Relaxed structures: W3Cu on amorphous SiO2

The learned potential PET-MAD made the oxide and the electrode by melting and quenching. DFT then relaxed the atoms toward forces of 0.1 eV/Å.

A periodic stack of oxide and electrode (Cu21O68Si34W61), relaxed in r2SCAN:
184
Lattice="10.5 0 0 0 10.5 0 0 0 25.0419" pbc="T T T"
Si 6.542 4.759 0.253
Si 3.826 5.835 0.252
O 9.079 2.682 0.582
O 2.944 4.497 0.619
Si 3.972 0.102 0.713
O 5.311 5.602 0.814
O 7.987 9.617 0.839
O 5.325 9.662 0.787
Si 0.314 7.015 0.88
O 0.632 5.437 0.993
O 9.202 7.087 0.975
O 3.272 7.092 1.071
O 2.737 9.666 1.139
O 7.728 4.841 1.351
O 3.852 1.466 1.603
Si 1.638 4.345 1.596
O 0.887 2.887 1.684
Si 9.863 2.31 1.97
Si 8.408 6.138 2.023
O 1.066 7.883 2.039
Si 2.65 8.28 1.964
O 9.771 0.662 2.152
Si 8.344 10.357 2.243
O 7.255 1.043 2.399
O 7.227 7.005 2.67
Si 4.2 1.905 3.125
O 2.047 4.691 3.142
O 5.558 2.856 3.224
O 9.517 5.805 3.154
O 9.194 2.959 3.308
O 3.451 8.52 3.338
O 8.097 9.339 3.488
Si 6.392 1.499 3.667
O 4.986 0.618 3.785
Si 7.368 7.945 3.973
O 3.048 2.501 4.066
Si 2.064 3.732 4.456
O 5.851 7.997 4.514
Si 9.614 6.143 4.742
Si 4.232 8.219 4.744
O 0.668 3.056 4.846
Si 9.524 3.152 4.956
O 8.451 7.275 5.02
O 7.148 1.352 5.055
O 0.642 6.519 5.13
O 3.375 6.945 5.306
O 9.163 4.731 5.433
O 2.436 4.633 5.794
O 4.263 9.379 5.86
Si 2.032 6.343 6.072
Cu 5.853 0.462 6.671
W 8.183 1.759 6.679
Cu 3.189 10.291 7.147
Cu 4.202 2.206 7.366
Cu 0.041 2.84 7.377
Cu 5.602 4.297 7.612
Cu 5.245 8.632 7.56
W 2.286 4.002 7.988
Cu 6.981 6.472 7.992
W 8.306 4.195 8.127
Cu 0.581 9.311 8.244
W 8.014 9.969 8.205
Cu 9.571 7.266 8.316
W 4.337 6.242 8.642
W 1.812 6.891 8.588
W 2.014 1.404 8.67
W 6.733 2.312 8.701
W 9.673 1.195 9.042
W 4.972 0.445 9.126
W 0.143 4.9 9.17
W 3.172 9.028 9.482
W 6.337 8.204 9.739
W 4.032 3.339 9.756
W 6.203 5.066 10.17
W 9.199 8.892 10.426
W 7.407 0.445 10.521
W 8.566 6.192 10.453
W 0.994 10.207 10.591
W 1.032 2.769 10.687
W 8.549 3.173 10.686
W 2.392 5.045 10.852
W 3.285 1.024 11.015
W 4.049 7.098 10.987
W 0.801 7.349 11.018
W 5.716 2.495 11.477
W 5.383 9.712 11.638
W 9.591 0.791 11.89
W 10.3 4.884 11.968
W 6.765 7.23 12.229
W 2.722 9.174 12.279
Cu 3.448 2.98 12.627
W 4.731 5.218 12.619
W 7.511 4.519 12.717
Cu 8.106 9.411 12.731
W 7.263 1.611 13.164
W 1.404 0.957 13.276
Cu 9.608 2.833 13.313
Cu 1.382 3.546 13.284
W 2.026 6.654 13.334
W 9.306 6.807 13.349
W 0.178 9.091 13.357
W 4.446 0.697 13.561
W 4.594 7.889 13.691
W 5.407 3.483 14.489
W 6.373 9.681 14.469
Cu 2.994 4.465 14.607
Cu 0.113 4.919 14.725
W 9.045 0.561 14.777
W 6.584 6.178 14.788
W 2.75 9.231 15.046
W 2.843 1.873 15.201
W 8.171 3.679 15.28
W 8.547 8.404 15.322
W 0.361 2.419 15.614
W 0.715 7.357 15.598
W 3.917 6.436 15.802
W 6.265 1.488 15.959
W 0.628 10.193 16.087
W 8.977 6.014 16.483
W 5.334 8.553 16.51
Cu 1.874 4.636 16.675
W 4.232 3.361 16.765
Cu 3.989 0.362 16.93
W 8.782 1.886 17.027
W 6.386 4.681 16.976
W 7.485 10.039 17.105
W 2.454 8.178 17.269
Cu 10.166 4.04 17.479
Cu 1.803 1.933 17.59
Cu 9.808 8.317 17.631
W 7.04 7.181 17.72
Cu 0.639 6.221 18.062
O 6.483 5.718 19.138
O 7.53 10.241 19.218
O 9.316 1.456 19.52
O 1.693 1.538 19.637
Si 7.007 8.661 19.755
O 4.382 2.064 19.973
Si 7.897 0.963 20.227
O 6.958 2.255 20.17
O 1.283 5.402 20.175
Si 0.195 1.663 20.344
Si 2.981 1.739 20.682
Si 6.376 5.563 20.762
Si 5.582 2.691 20.89
O 5.932 9.335 20.928
O 0.06 3.15 20.988
O 5.417 4.272 20.954
O 8.081 8.358 21.059
Si 1.311 4.127 21.289
O 3.113 6.916 21.275
O 0.237 0.475 21.404
Si 1.599 6.452 21.44
O 2.563 3.11 21.459
O 7.83 5.249 21.463
O 3.196 0.447 21.594
O 7.889 0.36 21.733
O 5.626 6.737 21.666
O 0.66 7.698 21.803
Si 7.193 9.367 22.003
O 5.481 2.141 22.418
Si 4.239 7.166 22.419
O 1.394 5.202 22.512
O 3.95 8.713 22.897
Si 0.198 0.19 22.992
Si 8.406 5.418 22.981
Si 3.189 10.144 23
O 9.066 6.865 23.122
O 7.894 2.602 23.203
Si 10.275 7.889 23.172
O 9.717 9.424 23.263
O 1.628 10.088 23.419
O 9.543 4.336 23.512
O 6.834 9.03 23.545
O 10.332 1.62 23.661
Si 6.419 2.243 23.737
O 3.946 6.21 23.708
O 7.113 5.418 23.939
Si 9.269 2.807 24.026
O 3.854 0.522 24.187
O 6.606 0.877 24.501
O 0.718 7.572 24.452
O 5.97 3.307 24.864
Si 6.688 9.859 24.952

A periodic stack of oxide and electrode (Cu21O68Si34W61), relaxed in r2SCAN:
184
Lattice="10.5 0 0 0 10.5 0 0 0 26.9762" pbc="T T T"
O 5.292 5.795 0.163
Si 3.26 8.892 0.492
Si 5.107 4.267 0.657
O 9.268 4.347 0.8
O 7.062 0.062 0.871
O 6.598 3.692 0.896
Si 0.098 5.288 0.884
Si 5.735 7.175 0.895
O 1.443 4.428 1.183
O 4.374 7.981 1.233
Si 8.041 3.677 1.632
O 2.751 9.97 1.571
O 2.481 2.087 1.879
O 8.404 2.128 1.905
O 4.052 4.225 1.898
O 10.34 6.419 2.017
Si 2.526 3.682 2.138
Si 7.632 0.739 2.211
O 6.662 6.784 2.174
Si 2.216 0.637 2.55
O 0.632 0.413 2.724
O 8.64 10.167 2.855
O 7.829 4.497 3.009
O 6.419 1.021 3.251
Si 7.305 5.969 3.433
Si 10.192 6.957 3.54
Si 10.066 10.084 3.598
O 2.119 3.998 3.661
O 10.493 8.534 3.675
O 2.906 0.588 4.012
O 8.635 6.717 4.008
O 4.511 7.941 4.18
O 0.853 6.231 4.401
O 6.086 5.753 4.496
Si 1.925 5.095 4.832
Si 6.323 0.842 4.863
Si 4.768 6.537 5.021
O 9.939 0.257 5.053
O 3.425 5.671 5.147
O 6.26 9.742 5.214
O 4.936 1.515 5.379
Si 3.475 0.779 5.513
Si 4.973 8.814 5.506
O 7.62 1.471 5.567
Si 9.145 1.226 6.081
O 9.861 2.677 6.14
O 1.312 4.372 6.108
O 3.803 9.764 6.101
O 5.201 7.427 6.375
O 2.488 1.443 6.57
Si 0.328 3.568 7.121
O 9.131 0.472 7.506
Cu 5.538 4.04 8.017
Cu 9.076 7.855 7.995
W 2.08 1.394 8.505
Cu 4.041 9.968 8.477
Cu 7.578 10.06 8.616
Cu 5.914 8.068 8.787
W 7.292 5.862 8.946
Cu 3.36 3.724 9.126
W 10.154 0.265 9.227
W 9.835 5.7 9.271
W 0.91 3.491 9.425
Cu 8.827 3.228 9.585
W 0.698 8.217 9.611
W 4.785 5.548 9.989
W 3.629 7.897 10.073
W 6.348 3.033 10.227
W 8.223 8.126 10.333
W 1.96 5.86 10.382
W 5.699 10.115 10.368
W 3.953 1.631 10.468
W 2.268 10.122 10.497
W 8.252 0.931 10.901
W 0.736 1.556 11.337
W 7.727 5.253 11.263
W 6.014 7.335 11.528
Cu 2.479 3.733 11.699
W 10.185 6.627 11.732
W 10.252 4.026 11.762
W 9.992 9.404 11.89
W 1.851 7.991 12.206
W 5.09 3.879 12.252
W 5.905 1.365 12.483
W 4.208 9.357 12.484
W 3.893 6.329 12.647
Cu 7.618 3.22 12.823
W 7.159 9.706 12.77
W 3.293 1.6 13.036
W 9.311 1.444 13.226
W 8.187 7.421 13.177
W 1.404 5.515 13.646
Cu 0.994 2.748 13.726
W 1.217 10.394 13.687
W 9.254 5.047 13.88
W 6.417 5.318 14.083
W 3.346 4.023 14.306
W 0.095 7.63 14.45
W 5.797 8.024 14.479
W 2.882 8.166 14.564
W 4.798 0.034 14.766
W 9.054 9.558 14.884
W 7.368 0.974 15.045
W 5.513 2.863 14.964
Cu 8.233 3.421 15.382
W 2.732 1.523 15.708
W 10.24 1.523 15.766
W 4.484 5.983 15.766
W 7.827 6.875 15.788
W 1.284 3.797 16.032
Cu 10.045 5.628 16.274
W 1.21 9.731 16.278
W 1.914 6.712 16.582
W 3.954 8.864 16.739
W 6.865 9.495 16.889
W 6.46 4.38 17.155
W 5.165 1.407 17.303
W 3.601 3.862 17.326
W 9.944 8.028 17.284
W 7.631 2.026 17.468
Cu 9.646 3.621 17.524
W 9.206 0.01 17.62
W 6.027 6.929 17.829
Cu 1.175 1.981 17.895
Cu 2.991 0.289 18.17
Cu 8.416 5.853 18.185
Cu 1.238 4.85 18.33
W 3.649 6.324 18.404
Cu 1.942 8.529 18.512
W 5.172 9.099 18.841
W 5.329 3.185 19.091
Cu 7.779 8.528 19.112
Cu 6.902 0.445 19.241
Cu 7.923 3.771 19.29
O 9.471 7.299 19.304
Si 0.983 9.275 20.387
O 0.81 2.608 20.575
O 0.177 5.323 20.593
O 9.949 9.978 20.733
Si 10.032 6.844 20.756
O 1.921 0.035 21.066
O 8.936 3.497 21.277
Si 0.028 3.866 21.281
O 0.663 7.869 21.311
Si 1.432 1.463 21.622
O 6.353 3.208 21.697
O 8.747 6.754 21.759
O 8.119 0.986 21.858
Si 7.852 2.545 22.044
Si 9.485 0.126 22.14
O 3.565 7.571 22.239
O 2.597 2.323 22.368
O 6.391 7.927 22.48
O 0.165 1.147 22.623
O 3.048 5.011 22.68
O 0.63 3.992 22.8
Si 7.599 6.893 22.882
Si 2.196 3.705 23.149
O 6.867 5.473 23.102
Si 4.899 8.05 23.101
Si 6.426 3.952 23.225
O 9.167 9.617 23.338
Si 3.218 6.445 23.417
O 7.725 3.016 23.617
O 4.607 9.536 23.638
O 5.122 3.732 24.094
O 4.621 6.846 24.213
O 8.287 7.386 24.267
O 2.032 6.584 24.494
Si 9.208 8.675 24.647
O 2.584 3.43 24.696
O 4.22 1.35 24.773
Si 4.089 2.918 25.046
O 0.214 8.276 25.017
Si 4.732 10.354 25.023
O 6.292 10.338 25.412
Si 1.188 7.211 25.731
O 8.637 9.434 25.957
O 3.883 9.682 26.206
O 0.327 6.041 26.444
O 4.428 3.296 26.55
Si 7.154 9.605 26.562
O 2.091 7.942 26.862
O 6.6 8.121 26.889

A periodic stack of oxide and electrode (Cu21O68Si34W61), relaxed in r2SCAN:
184
Lattice="10.5 0 0 0 10.5 0 0 0 27.6916" pbc="T T T"
O 4.332 1.853 0.338
Si 8.732 7.928 1.006
O 2.281 0.591 1.238
O 7.312 8.665 1.219
Si 5.8 9.193 1.233
O 9.752 9.033 1.558
O 9.078 6.557 1.834
O 5.579 0.184 1.913
Si 4.838 1.627 1.86
O 5.074 8.018 2.058
O 0.147 0.735 2.408
O 5.491 2.956 2.596
O 1.18 6.288 2.551
Si 1.748 1.055 2.751
O 3.318 4.617 2.819
Si 9.684 10.046 2.8
O 3.495 1.885 2.891
Si 10.117 5.979 2.954
O 9.993 4.378 3.157
O 8.208 0.116 3.268
Si 2.471 5.866 3.447
O 1.263 2.458 3.542
Si 4.121 3.372 3.483
Si 4.985 7.629 3.598
O 3.486 7.074 3.746
O 2.25 10.365 3.787
Si 10.394 3.129 4.122
O 10.234 9.273 4.116
O 6.084 6.594 4.246
O 8.999 2.335 4.333
O 9.76 6.637 4.391
O 5.218 8.994 4.451
Si 8.089 1.032 4.624
O 1.893 5.5 4.891
O 6.538 1.404 5.019
O 4.197 3.564 5.06
Si 2.549 10.352 5.372
O 3.708 1.004 5.562
O 0.351 3.538 5.64
Si 10.146 9.709 5.665
O 8.857 0.202 5.826
Si 6.387 6.368 5.848
Si 9.546 6.782 5.975
Si 4.916 8.978 6.049
Si 5.267 1.201 6.05
O 3.276 9.045 6.087
O 1.065 10.42 6.076
Si 1.28 4.744 6.159
O 7.973 6.4 6.233
O 5.655 5.052 6.358
O 9.868 8.312 6.476
O 5.639 7.639 6.619
O 5.595 10.266 6.744
Si 4.407 4.021 6.764
O 0.152 5.829 6.771
O 2.646 4.313 7.003
O 5.165 2.477 7.076
Cu 2.742 7.022 8.71
Cu 9.575 1.161 8.763
Cu 5.62 7.817 8.794
Cu 3.261 9.527 8.837
Cu 10.011 9.198 8.869
Cu 0.122 5.574 8.97
Cu 5.015 5.379 9.09
Cu 8.149 6.248 9.191
W 5.129 2.759 9.251
W 2.709 4.268 9.395
Cu 1.308 0.547 9.522
W 7.361 1.247 10.04
W 0.475 3.052 10.004
W 5.168 10.431 10.241
W 7.094 3.956 10.288
W 7.416 8.91 10.354
W 3.235 1.908 10.676
W 1.681 8.833 10.678
W 9.663 7.548 10.842
W 4.087 7.553 10.75
W 1.683 6.122 10.901
W 6.453 6.414 11.002
W 9.572 10.38 11.088
W 9.414 4.945 11.268
W 4.43 4.605 11.717
W 8.906 2.378 11.865
W 5.785 2.17 12.092
W 1.538 3.797 12.15
W 1.157 1.189 12.239
W 3.424 10.155 12.343
W 5.645 8.867 12.451
W 8.027 7.448 12.912
W 0.346 8.793 12.896
W 7.485 4.715 13.043
W 7.79 10.246 13.031
Cu 0.421 6.143 13.107
W 2.798 7.503 13.12
W 5.21 6.485 13.468
W 3.502 2.316 13.577
W 9.959 3.611 13.938
W 9.851 0.734 14.162
W 7.529 2.275 14.259
W 2.589 5.114 14.304
W 5.455 0.615 14.447
W 1.974 10.12 14.514
W 5.414 3.958 14.637
Cu 9.304 6.053 14.7
Cu 4.199 8.883 14.778
Cu 6.602 8.655 14.883
W 1.412 2.314 15.092
Cu 6.961 6.311 15.252
W 9.355 8.637 15.263
W 1.226 7.449 15.421
Cu 8.065 4.295 15.821
W 4.195 6.586 15.944
W 7.768 0.156 16.204
W 0.381 4.554 16.293
W 3.399 0.971 16.397
W 9.377 2.195 16.416
W 3.424 3.805 16.462
W 0.556 10.427 16.679
W 6.275 2.421 16.791
W 5.392 9.859 16.961
W 9.267 6.493 17.187
Cu 6.989 7.769 17.17
W 2.937 8.815 17.198
W 6.064 5.094 17.442
W 2.154 6.018 17.491
W 1.398 2.626 17.971
Cu 8.679 9.195 18.056
W 0.504 8.169 18.191
W 8.646 3.766 18.339
Cu 4.909 7.452 18.281
W 4.209 2.564 18.483
W 2.267 0.343 18.603
W 7.468 1.167 18.739
W 9.989 0.878 18.84
W 4.117 5.06 19.078
Cu 0.19 5.448 19.056
W 7.742 5.971 19.153
Cu 6.36 3.584 19.479
Cu 10.445 3.217 20.042
O 6.823 0.177 20.331
Si 9.973 9.027 20.4
O 5.858 8.191 20.795
O 9.997 0.252 20.964
O 8.465 8.611 21
Si 7.016 9.342 21.184
O 4.316 5.949 21.443
O 0.541 8.593 21.599
O 3.329 8.4 21.734
O 1.792 6.328 21.843
Si 4.729 7.56 21.763
O 0.35 2.461 22.127
Si 1.825 7.914 22.21
O 2.6 3.902 22.328
Si 10.295 0.93 22.398
Si 3.033 5.455 22.394
O 6.81 9.621 22.788
Si 1.247 3.432 23.103
O 5.367 7.54 23.259
O 0.807 0.136 23.439
O 9.067 0.839 23.503
O 0.388 4.723 23.59
O 1.804 8.016 23.84
O 3.341 5.9 23.935
Si 6.223 8.716 23.988
O 1.642 2.628 24.44
Si 10.107 0.115 24.592
Si 2.543 6.999 24.865
O 7.375 8.045 24.918
O 5.201 9.581 24.908
O 9.44 6.376 25.01
Si 0.152 5.299 25.105
O 9.72 9.148 25.128
Si 8.857 7.814 25.522
O 1.438 6.125 25.675
O 10.406 1.171 25.797
Si 0.828 2.523 25.845
O 3.446 7.871 25.889
O 10.494 3.93 26.015
Si 4.22 9.284 26.163
O 3.178 0.005 26.457
O 1.934 2.325 26.995
O 8.877 7.671 27.124
O 5.175 9.18 27.455
Si 2.909 1.17 27.567
